Relaxed structures: Fm-3m Au(100) on Pm-3n V3Ge(100)

5 cells of Au(100) on 2 of V3Ge(100), with [031] along [011]; the film is strained by +2.9% and +2.9% in the plane and −5.4% along its normal. The learned potential PET-MAD placed the film on the substrate, for up to three pairs of terminations. DFT then relaxed up to 6 Å on each side of the interface, with the rest of the substrate held and the rest of the film rigid, and the same atoms of each slab alone.

The interface (Au30Ge10V30), relaxed in r2SCAN+rVV10:
70
Lattice="4.7298 4.7298 0 -4.7298 4.7298 0 0 0 35.84" pbc="T T F"
Ge 2.359 2.367 6.907
Ge 2.359 7.096 6.907
V -3.697 4.729 6.975
V -1.036 4.729 6.975
V 1.033 4.729 6.975
V 3.694 4.729 6.975
V -0.003 2.366 7.945
V -0.003 7.096 7.945
V -2.367 3.553 9.239
V 2.363 3.553 9.239
V -2.369 5.908 9.239
V 2.361 5.908 9.239
Ge -0.003 4.73 9.307
Ge 4.727 4.73 9.307
V 0 2.365 10.393
V 0 7.095 10.393
Ge -2.365 2.365 11.591
Ge 2.365 2.365 11.591
V -3.547 4.73 11.591
V -1.182 4.73 11.591
V 1.182 4.73 11.591
V 3.547 4.73 11.591
V -0.001 2.371 12.764
V 0.001 7.093 12.769
V 2.38 3.551 13.922
Ge -4.689 4.73 13.929
Ge -0.003 4.737 13.948
V 2.378 5.911 13.921
V -2.349 3.541 13.959
V -2.348 5.927 13.964
V 0.011 2.382 15.213
V 0.016 7.088 15.253
Ge 2.379 2.404 16.224
V 1.208 4.731 16.24
V 3.563 4.73 16.161
Ge 2.379 7.064 16.217
V -3.587 4.746 16.402
V -1.127 4.745 16.378
V -0.007 2.275 17.488
V 0.026 7.153 17.565
Au -2.291 3.371 18.595
Au -2.391 6.183 18.633
Au 3.74 4.669 18.742
Au 0.514 4.744 18.755
Au 0.078 2.166 20.125
Au -0.403 7.036 20.324
Au -3.574 4.538 20.813
Au 2.219 6.445 20.768
Au 2.13 3.706 21.039
Au -0.811 4.484 21.266
Au 4.042 4.44 22.95
Au 0.238 2.427 22.977
Au -1.721 6.415 22.983
Au -2.608 3.394 23.106
Au 1.13 5.363 23.088
Au 2.115 3.452 24.968
Au -0.723 4.398 24.968
Au -3.561 5.344 24.968
Au 3.061 6.29 24.968
Au 0.223 7.236 24.968
Au 0.222 2.503 26.937
Au -2.616 3.449 26.937
Au 4.006 4.394 26.937
Au 1.168 5.34 26.937
Au -1.67 6.286 26.937
Au 2.117 3.449 28.863
Au -0.721 4.395 28.863
Au -3.559 5.341 28.863
Au 3.063 6.287 28.863
Au 0.225 7.233 28.863

The strained slab of Fm-3m Au(100) alone (Au30), relaxed in r2SCAN+rVV10:
30
Lattice="4.7298 4.7298 0 -4.7298 4.7298 0 0 0 23.04" pbc="T T F"
Au 0.265 2.489 6.647
Au -2.576 3.448 6.644
Au 4.045 4.393 6.648
Au 1.205 5.337 6.644
Au -1.632 6.282 6.645
Au 2.15 3.442 8.571
Au -0.686 4.387 8.569
Au -3.524 5.332 8.577
Au 3.094 6.284 8.574
Au 0.256 7.226 8.571
Au 0.256 2.499 10.54
Au -2.582 3.445 10.541
Au 4.038 4.391 10.541
Au 1.2 5.336 10.54
Au -1.635 6.282 10.541
Au 2.146 3.445 12.501
Au -0.692 4.391 12.501
Au -3.53 5.337 12.501
Au 3.092 6.283 12.501
Au 0.254 7.229 12.501
Au 0.254 2.496 14.469
Au -2.584 3.442 14.469
Au 4.038 4.388 14.469
Au 1.2 5.333 14.469
Au -1.638 6.279 14.469
Au 2.149 3.442 16.396
Au -0.689 4.388 16.396
Au -3.527 5.334 16.396
Au 3.095 6.28 16.396
Au 0.257 7.226 16.396

The interface (Au30Ge10V30), relaxed in r2SCAN+rVV10:
70
Lattice="4.7298 4.7298 0 -4.7298 4.7298 0 0 0 35.84" pbc="T T F"
V -0.006 2.364 6.728
V -0.006 7.093 6.728
Ge -0.003 4.729 7.67
Ge 4.727 4.729 7.67
V -2.367 3.496 7.874
V 2.363 3.496 7.874
V -2.367 5.96 7.887
V 2.363 5.96 7.887
V 0.002 2.365 8.852
V 0.002 7.095 8.852
V -3.541 4.731 10.131
V -1.185 4.732 10.131
V 1.189 4.731 10.131
V 3.545 4.732 10.131
Ge -2.363 2.367 10.205
Ge 2.367 2.367 10.205
V 0.003 2.365 11.33
V 0.003 7.095 11.33
V -2.363 3.547 12.512
V 2.372 3.555 12.501
Ge -4.728 4.731 12.496
Ge 0.002 4.731 12.489
V -2.368 5.907 12.502
V 2.367 5.915 12.513
V -0.002 2.364 13.68
V 0.007 7.098 13.68
Ge 2.367 2.366 14.805
V -1.174 4.726 14.844
V 1.178 4.737 14.844
Ge -2.363 2.366 14.865
V -3.541 4.729 14.856
V 3.545 4.734 14.855
V -0.004 2.385 16.136
V 0.008 7.076 16.137
Ge 0.002 0.001 17.125
V 2.33 3.514 17.093
V -2.327 5.948 17.093
V -2.357 3.534 17.196
Ge 0.002 4.731 17.158
V 2.361 5.928 17.196
Au 0.421 1.88 18.875
Au -0.421 7.582 18.876
Au 1.573 4.425 19.412
Au -1.571 5.036 19.412
Au -2.365 2.366 19.567
Au 2.365 2.365 21.174
Au -0.363 3.284 21.328
Au -3.433 4.271 21.309
Au 3.437 5.189 21.306
Au 0.364 6.177 21.328
Au -2.364 2.365 23.219
Au 1.448 4.285 23.22
Au -1.446 5.176 23.221
Au 0.51 1.436 23.262
Au -0.509 8.026 23.261
Au 2.366 2.365 25.174
Au -0.472 3.311 25.174
Au -3.31 4.257 25.174
Au 3.312 5.203 25.174
Au 0.474 6.149 25.174
Au 0.473 1.415 27.142
Au 1.419 4.253 27.142
Au -1.419 5.199 27.142
Au 2.365 7.091 27.142
Au -0.473 8.037 27.142
Au -0.47 3.308 29.069
Au -3.308 4.253 29.069
Au 3.314 5.199 29.069
Au 0.476 6.145 29.069
Au -2.362 7.091 29.069
